Relaxed point defects in Ti4TaN4 (I4/m)

Each is one defect in a periodic cell, named by the atoms that it adds and removes. Nearby atoms may have rearranged, and its site needn't be the most stable one. Unless it was free, the lattice is the bulk crystal's, which may come from another functional.

One interstitial He atom (HeN8Ta2Ti8), relaxed in r2SCAN with the lattice free:
19
Lattice="3.3525 -3.3588 2.1217 3.3626 3.3816 2.1415 -6.7557 0.0028 4.3273" pbc="T T T"
N 2.592 -1.335 2.118
Ti 1.97 0.685 2.115
N 0.606 -2.051 4.241
Ta -0.051 -0.017 4.159
Ta 6.638 0.013 4.249
N 1.969 0.692 4.25
Ti 3.96 1.315 4.243
Ti 2.61 -1.293 4.254
Ti -4.152 -1.2 4.321
N -2.113 -0.671 4.286
N 4.612 -0.671 4.258
N -4.79 0.704 4.282
Ti -2.771 1.304 4.253
N -0.769 2.043 4.29
Ti 1.212 2.691 4.264
He -0.787 0.386 5.923
Ti 1.983 0.713 6.389
N -2.784 1.339 6.417
Ti -2.245 -0.721 6.471

One interstitial B atom (BN32Ta8Ti32), relaxed in r2SCAN with the lattice free:
73
Lattice="-6.7059 6.7059 0 6.7059 6.7059 0 0 -6.7059 -8.5567" pbc="T T T"
Ta 3.35 3.343 -6.466
N -1.314 -2.682 -6.409
Ti 0.681 -2.061 -6.419
N 2.674 -1.332 -6.411
Ti -2.051 -0.673 -6.412
Ti -4.657 0.674 -6.419
Ti 2.046 0.654 -6.412
N -2.679 1.314 -6.411
N 4.031 1.302 -6.409
Ti -0.687 2.042 -6.419
Ti 6.04 2.039 -6.412
N -5.386 2.667 -6.411
N 1.309 2.663 -6.409
Ta -3.356 3.343 -6.391
N -1.326 4.02 -6.411
Ti 0.661 4.648 -6.412
N 2.67 5.385 -6.409
Ti -2.055 6.013 -6.419
N 0.686 -2.042 -4.276
N -2.035 -0.698 -4.281
Ta -0.003 -0.009 -4.279
N 2.029 0.679 -4.281
Ti -2.665 1.265 -4.275
Ti 4.041 1.265 -4.283
N -0.691 2.023 -4.276
Ti -5.434 2.653 -4.275
Ti 1.271 2.653 -4.283
Ti -1.277 4.034 -4.275
Ti 5.429 4.034 -4.283
N 0.686 4.664 -4.281
Ti -4.046 5.422 -4.275
Ti 2.66 5.422 -4.283
N -2.035 6.008 -4.276
Ta -0.003 6.696 -4.279
N 2.029 7.385 -4.276
N -0.691 8.729 -4.281
Ta 3.35 3.343 -2.167
Ti 2.049 0.674 -2.139
N -2.675 1.302 -2.148
Ti -0.666 2.039 -2.146
N 1.32 2.667 -2.147
Ta -3.356 3.343 -2.092
N -1.314 4.024 -2.148
N 5.38 4.02 -2.147
Ti -6.045 4.648 -2.146
Ti 0.681 4.645 -2.139
N -4.036 5.385 -2.148
N 2.674 5.373 -2.147
Ti -2.051 6.033 -2.146
Ti 4.651 6.013 -2.139
Ti 2.046 7.36 -2.146
N -2.679 8.019 -2.147
Ti -0.687 8.748 -2.139
N 1.309 9.369 -2.148
N -0.659 2.015 0
Ti 1.324 2.679 0
Ti -1.283 4.008 0
N 0.698 4.679 0
Ti -4.021 5.416 0
Ti 2.686 5.369 0
N -2.027 6.04 0
N 4.686 5.996 0
Ta -0.003 6.696 0
N -4.691 7.397 0
N 2.021 7.353 0
Ti -2.691 8.023 0
Ti 4.015 7.977 0
N -0.704 8.714 0
Ti 1.278 9.384 0
B 3.35 10.049 0
Ti -1.33 10.714 0
N 0.654 11.378 0
Ta -0.003 13.402 0

One interstitial O atom (N32OTa8Ti32), relaxed in r2SCAN with the lattice free:
73
Lattice="-6.6988 6.6988 0 6.6988 6.6988 0 0 -6.6988 -8.5364" pbc="T T T"
Ti 1.293 -4.02 -8.531
Ti -1.308 -2.671 -8.518
N 0.669 -2.031 -8.527
Ti -4.023 -1.305 -8.531
Ti 2.659 -1.305 -8.518
N -2.035 -0.681 -8.527
Ta -0.008 -0.004 -8.507
N 2.019 0.672 -8.527
Ti -2.674 1.296 -8.518
Ti 4.008 1.296 -8.531
N -0.684 2.023 -8.527
Ti 1.292 2.662 -8.518
Ti -1.308 4.011 -8.531
Ta -0.008 6.694 -8.402
N -1.337 -2.68 -6.402
Ti 0.661 -2.052 -6.382
N 2.668 -1.334 -6.402
Ti -2.056 -0.673 -6.382
Ti -4.659 0.664 -6.416
Ti 2.04 0.664 -6.382
N -2.683 1.325 -6.402
N 4.016 1.325 -6.397
Ti -0.676 2.044 -6.382
Ti 6.022 2.044 -6.416
N -5.377 2.671 -6.397
N 1.322 2.671 -6.402
Ta -3.357 3.345 -6.399
Ta 3.342 3.345 -6.399
N -1.337 4.019 -6.397
Ti 0.661 4.646 -6.416
N 2.668 5.365 -6.397
Ti -2.056 6.026 -6.416
Ta -0.008 -0.004 -4.397
Ti -2.691 1.296 -4.268
Ti 4.024 1.296 -4.281
Ti -5.406 2.662 -4.281
Ti 1.293 2.679 -4.268
Ti -1.308 4.028 -4.281
Ti 5.391 4.011 -4.268
N 0.669 4.667 -4.272
Ti -4.023 5.394 -4.268
Ti 2.659 5.394 -4.281
N -2.035 6.018 -4.272
Ta -0.008 6.694 -4.292
N 2.019 7.371 -4.272
N -0.684 8.721 -4.272
N 0.671 -2.037 -4.242
N -2.04 -0.683 -4.242
N 2.025 0.674 -4.242
N -0.687 2.028 -4.242
O -0.008 -0.004 -2.131
Ti 2.112 0.68 -2.131
N -2.669 1.311 -2.131
Ti -0.693 2.115 -2.131
N 1.308 2.657 -2.131
Ta -3.357 3.345 -2.131
Ta 3.342 3.345 -2.131
N -1.328 4.043 -2.131
N 5.375 4.033 -2.131
Ti -6.022 4.575 -2.131
Ti 0.678 4.665 -2.131
N -4.045 5.379 -2.131
N 2.644 5.374 -2.131
Ti -2.038 6.009 -2.131
Ti 4.571 6.01 -2.131
Ti 2.022 7.38 -2.131
N -2.66 8.015 -2.131
Ti -0.693 8.724 -2.131
N 1.313 9.346 -2.131
N -0.687 2.028 -0.021
N 4.658 6.016 -0.021
N -4.674 7.373 -0.021
N 0.671 11.361 -0.021

One interstitial F atom (FN32Ta8Ti32), relaxed in r2SCAN with the lattice free:
73
Lattice="-6.7051 6.7237 -0.0049 6.6953 6.7139 -0.0052 -6.7 0.0113 -8.5535" pbc="T T T"
Ta -6.696 6.759 -8.551
N -7.383 2.091 -8.508
Ti -5.381 2.733 -8.539
Ti -7.975 4.087 -8.506
N -6.003 4.732 -8.545
Ti -10.733 5.48 -8.5
N -8.732 6.077 -8.524
N -2.065 6.061 -8.545
Ta -0.025 6.762 -8.528
N -11.386 7.445 -8.521
N -4.675 7.428 -8.546
Ti -2.697 8.035 -8.527
Ti -9.374 8.053 -8.512
N -7.389 8.796 -8.514
Ti -5.43 9.448 -8.504
Ti -8.035 10.801 -8.538
N -6.042 11.452 -8.513
Ti -4.033 5.432 -8.387
Ti -4.659 0.733 -6.398
N -5.384 2.719 -6.385
Ta -3.35 3.39 -6.387
N -8.024 4.079 -6.377
N -1.333 4.074 -6.385
Ti -6.031 4.687 -6.394
N -4.035 5.438 -6.369
Ti -8.735 6.107 -6.398
Ti -2.049 6.084 -6.39
Ti -4.667 7.432 -6.397
N -9.38 8.09 -6.384
N -2.677 8.076 -6.388
Ti -7.391 8.816 -6.389
Ti -0.671 8.812 -6.398
N -5.4 9.437 -6.378
Ti -6.062 11.406 -6.399
N -4.039 12.16 -6.433
Ta -3.358 10.108 -6.343
Ti -4.037 12.195 -4.465
Ti -5.393 2.737 -4.259
N -6.018 4.737 -4.258
Ti -4.03 5.443 -4.26
N -2.032 6.065 -4.254
N -4.686 7.443 -4.258
Ti -2.698 8.042 -4.274
N -7.401 8.802 -4.255
N -0.692 8.795 -4.257
Ti -2.692 1.344 -4.23
Ti -1.32 4.077 -4.25
N 0.689 4.735 -4.224
N -8.763 6.076 -4.245
Ta -6.717 6.766 -4.248
Ta -0.004 6.757 -4.22
N 2.018 7.437 -4.22
Ti -5.413 9.474 -4.233
N -3.371 10.144 -4.238
Ti -1.311 10.792 -4.243
F 2.748 5.496 -2.168
N -2.683 1.365 -2.099
Ti -0.672 2.075 -2.098
Ta -3.346 3.419 -2.074
N -1.352 4.076 -2.098
Ti -6.025 4.685 -2.097
Ti 0.517 4.681 -2.104
N -4.046 5.431 -2.103
Ti -2.082 6.104 -2.102
Ti -4.685 7.408 -2.102
Ti 1.977 7.606 -2.102
N -2.688 8.057 -2.121
Ti -0.674 8.813 -2.103
N -5.382 9.454 -2.118
N 1.303 9.461 -2.105
Ta -3.313 9.966 -2.138
N -1.355 10.806 -2.118
Ti -1.779 12.923 -2.118

One interstitial S atom (N32STa8Ti32), relaxed in r2SCAN with the lattice free:
73
Lattice="-6.7435 6.7152 0.0026 6.7438 6.7156 -0.0056 0.0051 -6.7135 -8.5873" pbc="T T T"
Ta -0.114 -0.032 -8.521
N -1.289 -2.677 -6.479
Ti 0.712 -2.075 -6.484
N 2.736 -1.323 -6.458
Ti -2.065 -0.67 -6.463
N 0.023 0.001 -6.456
Ti -4.648 0.682 -6.481
N -2.649 1.333 -6.482
N 4.128 1.341 -6.482
Ti 6.119 2.046 -6.474
Ti -0.622 2.085 -6.483
N -5.357 2.669 -6.476
N 1.373 2.688 -6.483
Ta -3.325 3.369 -6.476
Ta 3.415 3.359 -6.481
N -1.288 4.06 -6.475
Ti 0.72 4.685 -6.472
N 2.705 5.383 -6.492
Ti -2.008 6.05 -6.481
Ti 2.138 0.666 -6.298
Ta 0.034 -0.001 -4.401
N 2.082 7.4 -4.403
N 0.719 -2.031 -4.343
N -2.004 -0.676 -4.343
N 2.084 0.684 -4.281
Ti -2.652 1.316 -4.344
Ti 4.108 1.31 -4.314
N -0.64 2.047 -4.344
Ti -5.41 2.688 -4.336
Ti 1.339 2.707 -4.325
Ti -1.265 4.05 -4.329
Ti 5.473 4.023 -4.338
N 0.723 4.693 -4.334
Ti -3.989 5.406 -4.316
Ti 2.734 5.409 -4.347
N -1.996 6.042 -4.331
Ta 0.034 6.715 -4.331
N -0.64 8.75 -4.336
Ti 2.14 7.408 -2.373
Ti 2.129 0.69 -2.205
N -2.619 1.335 -2.212
Ti -0.633 2.084 -2.218
N 1.378 2.687 -2.2
Ta -3.328 3.365 -2.203
Ta 3.417 3.372 -2.202
N -1.287 4.047 -2.191
N 5.462 4.045 -2.208
Ti -6.018 4.645 -2.212
Ti 0.722 4.66 -2.185
N -4.026 5.393 -2.185
N 2.728 5.398 -2.211
Ti -2.051 6.031 -2.192
Ti 4.706 6.038 -2.211
N -2.644 8.045 -2.185
Ti -0.649 8.782 -2.188
N 1.368 9.392 -2.193
Ta 0.063 0.004 -0.08
Ti 1.348 2.676 -0.052
Ti -1.268 4.022 -0.052
N 4.774 6.023 -0.055
N -4.659 7.406 -0.051
S 2.119 7.378 -0.057
Ti -2.678 8.033 -0.051
Ti 4.3 8.05 -0.071
Ti 1.27 9.549 -0.053
Ti -1.279 10.762 -0.052
N 0.708 11.453 -0.053
N -0.588 2.059 -0.05
N 0.712 4.68 -0.039
Ti 2.842 5.171 -0.046
Ti -4.015 5.43 -0.05
N -2.067 6.015 -0.035
N -0.674 8.758 -0.038
